Relaxed structures: Fm-3m HgF2(100) on P63/mmc WSe2(0001)

3 cells of HgF2(100) on 5 of WSe2(0001), with [001] along [1-100]; the film is strained by +3.1% and −0.7% in the plane and −1.1% along its normal. The learned potential PET-MAD placed the film on the substrate, for up to three pairs of terminations. DFT then relaxed up to 6 Å on each side of the interface, with the rest of the substrate held and the rest of the film rigid, and the same atoms of each slab alone.

The interface (48 F, 24 Hg, 40 Se and 20 W atoms), relaxed in r2SCAN+rVV10:
132
Lattice="0 5.7146 0 -8.2483 -2.8573 0 0 0 60.48" pbc="T T F"
Se -6.592 -1.912 6.547
Se -8.242 0.946 6.547
Se -4.942 0.946 6.547
Se -1.643 0.946 6.547
Se -3.293 3.803 6.547
W -8.245 -0.959 8.21
W -4.945 -0.959 8.21
W -6.595 1.898 8.21
W -3.296 1.898 8.21
W -1.646 4.755 8.21
Se -6.595 -1.912 9.871
Se -8.245 0.945 9.871
Se -4.945 0.945 9.871
Se -1.646 0.945 9.871
Se -3.296 3.802 9.871
Se -4.949 -0.952 13.187
Se -6.599 1.905 13.187
Se -3.299 1.905 13.187
Se 0 1.905 13.187
Se -1.65 4.762 13.187
W -6.599 -1.905 14.853
W -4.949 0.952 14.853
W -1.65 0.952 14.853
W -3.299 3.81 14.853
W 0 3.81 14.853
Se -4.949 -0.952 16.519
Se -6.599 1.905 16.519
Se -3.299 1.905 16.519
Se 0 1.905 16.519
Se -1.65 4.762 16.519
Se -6.599 -1.905 19.728
Se -4.949 0.952 19.728
Se -1.65 0.952 19.728
Se -3.299 3.81 19.728
Se 0 3.81 19.728
W -4.949 -0.952 21.395
W -6.599 1.905 21.395
W -3.299 1.905 21.395
W 0 1.905 21.395
W -1.65 4.762 21.395
Se -6.599 -1.905 23.061
Se -4.949 0.952 23.061
Se -1.65 0.952 23.061
Se -3.299 3.81 23.061
Se 0 3.81 23.061
Se -8.223 -0.944 26.372
Se -4.926 -0.94 26.369
Se -6.575 1.919 26.374
Se -3.274 1.911 26.366
Se -1.624 4.763 26.369
W -6.573 -1.888 28.039
W -8.222 0.959 28.04
W -4.922 0.966 28.035
W -1.627 0.955 28.033
W -3.279 3.813 28.033
Se -8.232 -0.948 29.702
Se -4.921 -0.934 29.703
Se -6.571 1.924 29.703
Se -3.267 1.908 29.7
Se -1.631 4.76 29.695
F -6.936 0.23 32.217
F -1.632 0.466 32.232
F -4.32 3.188 32.239
Hg -5.889 1.488 33.446
Hg -0.397 1.523 33.458
Hg -3.178 4.352 33.464
F -7.503 -0.191 34.823
F -4.743 -0.152 34.841
F -2.026 -0.216 34.806
F -7.484 2.719 34.801
F -4.767 2.656 34.824
F -1.997 2.707 34.836
Hg -6.046 -1.534 36.231
Hg -3.296 1.324 36.227
Hg -0.554 4.186 36.212
F -7.394 -0.075 37.536
F -1.896 -0.076 37.535
F -4.654 2.779 37.536
F -4.643 -0.073 37.571
F -7.407 2.778 37.551
F -1.899 2.78 37.563
Hg -6.027 1.346 38.927
Hg -0.529 1.346 38.927
Hg -3.278 4.203 38.927
F -7.402 -0.083 40.297
F -4.653 -0.083 40.297
F -1.903 -0.083 40.297
F -7.402 2.775 40.297
F -4.653 2.775 40.297
F -1.903 2.775 40.297
Hg -6.027 -1.511 41.666
Hg -3.278 1.346 41.666
Hg -0.529 4.203 41.666
F -7.402 -0.083 43.036
F -4.653 -0.083 43.036
F -1.903 -0.083 43.036
F -7.402 2.775 43.036
F -4.653 2.775 43.036
F -1.903 2.775 43.036
Hg -6.027 1.346 44.405
Hg -0.529 1.346 44.405
Hg -3.278 4.203 44.405
F -7.402 -0.083 45.775
F -4.653 -0.083 45.775
F -1.903 -0.083 45.775
F -7.402 2.775 45.775
F -4.653 2.775 45.775
F -1.903 2.775 45.775
Hg -6.027 -1.511 47.145
Hg -3.278 1.346 47.145
Hg -0.529 4.203 47.145
F -7.402 -0.083 48.514
F -4.653 -0.083 48.514
F -1.903 -0.083 48.514
F -7.402 2.775 48.514
F -4.653 2.775 48.514
F -1.903 2.775 48.514
Hg -6.033 1.331 49.879
Hg -0.535 1.331 49.879
Hg -3.284 4.188 49.879
F -4.73 -0.187 51.234
F -7.439 -0.107 51.243
F -1.94 -0.107 51.243
F -7.48 2.67 51.234
F -1.981 2.67 51.234
F -4.689 2.75 51.243
Hg -5.847 -1.307 52.673
Hg -3.098 1.55 52.673
Hg -0.348 4.407 52.673
F -4.278 0.333 53.814
F -7.028 3.19 53.814
F -1.529 3.19 53.814

The strained slab of Fm-3m HgF2(100) alone (48 F and 24 Hg atoms), relaxed in r2SCAN+rVV10:
72
Lattice="0 5.7146 0 -8.2483 -2.8573 0 0 0 35.84" pbc="T T F"
F -7.05 0.325 7.149
F -1.542 0.306 7.145
F -4.291 3.173 7.146
Hg -5.906 1.491 8.32
Hg -0.406 1.479 8.319
Hg -3.158 4.338 8.326
F -7.543 -0.253 9.709
F -2.047 -0.253 9.708
F -4.795 2.61 9.711
F -4.768 -0.184 9.774
F -7.515 2.67 9.771
F -2.016 2.668 9.775
Hg -6.083 -1.583 11.099
Hg -3.33 1.269 11.102
Hg -0.591 4.122 11.101
F -7.437 -0.131 12.433
F -1.941 -0.134 12.441
F -4.689 2.728 12.441
F -4.685 -0.128 12.48
F -7.435 2.729 12.481
F -1.938 2.732 12.479
Hg -6.071 1.288 13.817
Hg -0.572 1.288 13.817
Hg -3.321 4.145 13.817
F -7.446 -0.141 15.187
F -4.696 -0.141 15.187
F -1.947 -0.141 15.187
F -7.446 2.716 15.187
F -4.696 2.716 15.187
F -1.947 2.717 15.187
Hg -6.071 -1.569 16.556
Hg -3.321 1.288 16.556
Hg -0.572 4.145 16.556
F -7.446 -0.141 17.926
F -4.696 -0.141 17.926
F -1.947 -0.141 17.926
F -7.446 2.716 17.926
F -4.696 2.716 17.926
F -1.947 2.717 17.926
Hg -6.071 1.288 19.296
Hg -0.572 1.288 19.296
Hg -3.321 4.145 19.296
F -7.446 -0.141 20.665
F -4.696 -0.141 20.665
F -1.947 -0.141 20.665
F -7.446 2.716 20.665
F -4.696 2.716 20.665
F -1.947 2.717 20.665
Hg -6.071 -1.569 22.035
Hg -3.321 1.288 22.035
Hg -0.572 4.145 22.035
F -7.446 -0.141 23.405
F -4.696 -0.141 23.405
F -1.947 -0.141 23.405
F -7.446 2.716 23.405
F -4.696 2.716 23.405
F -1.947 2.717 23.405
Hg -6.077 1.273 24.769
Hg -0.578 1.273 24.769
Hg -3.328 4.13 24.769
F -7.482 -0.165 26.134
F -4.774 -0.245 26.124
F -1.983 -0.165 26.134
F -7.523 2.612 26.124
F -2.024 2.612 26.124
F -4.733 2.692 26.134
Hg -5.891 -1.365 27.564
Hg -3.141 1.492 27.564
Hg -0.392 4.349 27.564
F -4.322 0.275 28.704
F -7.071 3.132 28.704
F -1.572 3.132 28.704
